Relaxed crystal structures

BaAlON (Cmce), relaxed in r2SCAN+rVV10:
{"group": "Cmce", "cell": {"a": 5.562, "b": 11.651, "c": 7.776}, "sites": [["Ba", "8f", 0, 0.3297, 0.0733], ["Al", "8f", 0, 0.0516, 0.1368], ["N", "8f", 0, 0.1061, 0.9091], ["O", "8e", 0.25, 0.1115, 0.25]]}

KAlOS (Cmce), relaxed in r2SCAN+rVV10:
{"group": "Cmce", "cell": {"a": 5.856, "b": 13.573, "c": 8.423}, "sites": [["K", "8f", 0, 0.3382, 0.0165], ["Al", "8f", 0, 0.0513, 0.1553], ["S", "8f", 0, 0.1131, 0.903], ["O", "8e", 0.25, 0.0873, 0.25]]}

BaAl2ON2 (Pca21), relaxed in r2SCAN+rVV10:
{"group": "Pca2_1", "cell": {"a": 5.52, "b": 11.943, "c": 5.163}, "sites": [["Ba", "4a", 0.9816, 0.3741, 0.4], ["Al", "4a", 0.5819, 0.0632, -0.0617], ["Al", "4a", 0.0891, 0.188, -0.0547], ["N", "4a", 0.592, 0.0674, 0.3134], ["N", "4a", 0.0984, 0.1821, 0.3079], ["O", "4a", 0.9924, 0.3355, 0.8911]]}

KAl2O2N (Amm2), relaxed in r2SCAN+rVV10:
{"group": "Amm2", "cell": {"a": 6.057, "b": 3.043, "c": 16.092}, "sites": [["K", "2a", 0, 0, 0.232], ["K", "2b", 0.5, 0, 0.7576], ["Al", "4c", 0.2503, 0, 0.0642], ["Al", "2a", 0, 0, 0.4268], ["Al", "2b", 0.5, 0, 0.4289], ["N", "2a", 0, 0, -0.0045], ["N", "2b", 0.5, 0, -0.0035], ["O", "4c", 0.2463, 0, 0.625], ["O", "4c", 0.2526, 0, 0.3666]]}

KAl4O2N3 (P-4m2), relaxed in r2SCAN+rVV10:
{"group": "P-4m2", "cell": {"a": 3.049, "c": 12.227}, "sites": [["K", "1c", 0.5, 0.5, 0.5], ["Al", "2g", 0, 0.5, 0.9096], ["Al", "2g", 0, 0.5, 0.2701], ["N", "1a", 0, 0, 0], ["N", "2f", 0.5, 0.5, 0.1806], ["O", "2e", 0, 0, 0.3502]]}

KGaAl4O2N4 (I-4m2), relaxed in r2SCAN+rVV10:
{"group": "I-4m2", "cell": {"a": 3.072, "c": 28.938}, "sites": [["K", "2d", 0, 0.5, 0.75], ["Ga", "2a", 0, 0, 0], ["Al", "4e", 0, 0, 0.5779], ["Al", "4e", 0, 0, 0.1532], ["N", "4f", 0, 0.5, 0.0405], ["N", "4f", 0, 0.5, 0.8843], ["O", "4f", 0, 0.5, 0.1867]]}

KAl5O2N4 (I-4m2), relaxed in r2SCAN+rVV10:
{"group": "I-4m2", "cell": {"a": 3.056, "c": 28.825}, "sites": [["K", "2d", 0, 0.5, 0.75], ["Al", "2a", 0, 0, 0], ["Al", "4e", 0, 0, 0.5765], ["Al", "4e", 0, 0, 0.1525], ["N", "4f", 0, 0.5, 0.0383], ["N", "4f", 0, 0.5, 0.8853], ["O", "4f", 0, 0.5, 0.1865]]}

RbAl7O2N6 (I-4m2), relaxed in r2SCAN+rVV10:
{"group": "I-4m2", "cell": {"a": 3.08, "c": 37.944}, "sites": [["Rb", "2c", 0, 0.5, 0.25], ["Al", "2a", 0, 0, 0], ["Al", "4e", 0, 0, 0.5577], ["Al", "4e", 0, 0, 0.1153], ["Al", "4e", 0, 0, 0.6726], ["N", "4f", 0, 0.5, 0.0288], ["N", "4f", 0, 0.5, 0.9135], ["N", "4f", 0, 0.5, 0.1441], ["O", "4f", 0, 0.5, 0.802]]}

CsAl7O2N6 (I-4m2), relaxed in r2SCAN+rVV10:
{"group": "I-4m2", "cell": {"a": 3.118, "c": 38.185}, "sites": [["Cs", "2c", 0, 0.5, 0.25], ["Al", "2a", 0, 0, 0], ["Al", "4e", 0, 0, 0.5565], ["Al", "4e", 0, 0, 0.113], ["Al", "4e", 0, 0, 0.6691], ["N", "4f", 0, 0.5, 0.0283], ["N", "4f", 0, 0.5, 0.9152], ["N", "4f", 0, 0.5, 0.1412], ["O", "4f", 0, 0.5, 0.8061]]}

RbAl7O2N6 (Cmc21), relaxed in r2SCAN+rVV10:
{"group": "Cmc2_1", "cell": {"a": 3.1, "b": 46.837, "c": 5.022}, "sites": [["Rb", "4a", 0, 0.2311, 0.89], ["Al", "4a", 0, 0.0191, 0.4182], ["Al", "4a", 0, 0.5381, -0.0818], ["Al", "4a", 0, 0.5764, 0.4184], ["Al", "4a", 0, 0.0954, -0.0822], ["Al", "4a", 0, 0.1338, 0.4189], ["Al", "4a", 0, 0.6528, -0.0815], ["Al", "4a", 0, 0.6901, 0.4379], ["N", "4a", 0, 0.019, 0.7979], ["N", "4a", 0, 0.5382, 0.2979], ["N", "4a", 0, 0.5763, 0.7979], ["N", "4a", 0, 0.0956, 0.2978], ["N", "4a", 0, 0.1334, 0.7981], ["N", "4a", 0, 0.6532, 0.2964], ["O", "4a", 0, 0.6874, 0.7874], ["O", "4a", 0, 0.2093, 0.3693]]}

RbAl7O2N6 (Pnma), relaxed in r2SCAN+rVV10:
{"group": "Pnma", "cell": {"a": 5.022, "b": 3.1, "c": 46.844}, "sites": [["Rb", "4c", 0.7472, 0.25, 0.019], ["Al", "4c", 0.2187, 0.25, 0.2309], ["Al", "4c", 0.2812, 0.25, 0.7881], ["Al", "4c", 0.7814, 0.25, 0.8264], ["Al", "4c", 0.7192, 0.25, 0.1546], ["Al", "4c", 0.2181, 0.25, 0.1163], ["Al", "4c", 0.2815, 0.25, 0.9028], ["Al", "4c", 0.8009, 0.25, 0.9401], ["N", "4c", 0.8391, 0.25, 0.231], ["N", "4c", 0.6609, 0.25, 0.7882], ["N", "4c", 0.1609, 0.25, 0.8263], ["N", "4c", 0.3391, 0.25, 0.1544], ["N", "4c", 0.8388, 0.25, 0.1166], ["N", "4c", 0.6594, 0.25, 0.9032], ["O", "4c", 0.1504, 0.25, 0.9374], ["O", "4c", 0.2677, 0.25, 0.0407]]}

RbGa2Al5O2N6 (Cmc21), relaxed in r2SCAN+rVV10:
{"group": "Cmc2_1", "cell": {"a": 3.119, "b": 47.009, "c": 5.085}, "sites": [["Rb", "4a", 0, 0.2313, 0.89], ["Ga", "4a", 0, 0.0198, 0.4201], ["Ga", "4a", 0, 0.5395, 0.9201], ["Al", "4a", 0, 0.5783, 0.4171], ["Al", "4a", 0, 0.097, 0.916], ["Al", "4a", 0, 0.135, 0.416], ["Al", "4a", 0, 0.6538, 0.9155], ["Al", "4a", 0, 0.6908, 0.4363], ["N", "4a", 0, 0.0192, 0.8004], ["N", "4a", 0, 0.5403, 0.3015], ["N", "4a", 0, 0.5786, 0.792], ["N", "4a", 0, 0.097, 0.293], ["N", "4a", 0, 0.1348, 0.7933], ["N", "4a", 0, 0.6542, 0.2915], ["O", "4a", 0, 0.6882, 0.7815], ["O", "4a", 0, 0.2098, 0.3683]]}

RbGa2Al5O2N6 (I-4m2), relaxed in r2SCAN+rVV10:
{"group": "I-4m2", "cell": {"a": 3.104, "c": 38.158}, "sites": [["Rb", "2c", 0, 0.5, 0.25], ["Al", "2a", 0, 0, 0], ["Ga", "4e", 0, 0, 0.5584], ["Al", "4e", 0, 0, 0.1169], ["Al", "4e", 0, 0, 0.6733], ["N", "4f", 0, 0.5, 0.028], ["N", "4f", 0, 0.5, 0.9111], ["N", "4f", 0, 0.5, 0.1452], ["O", "4f", 0, 0.5, 0.8016]]}
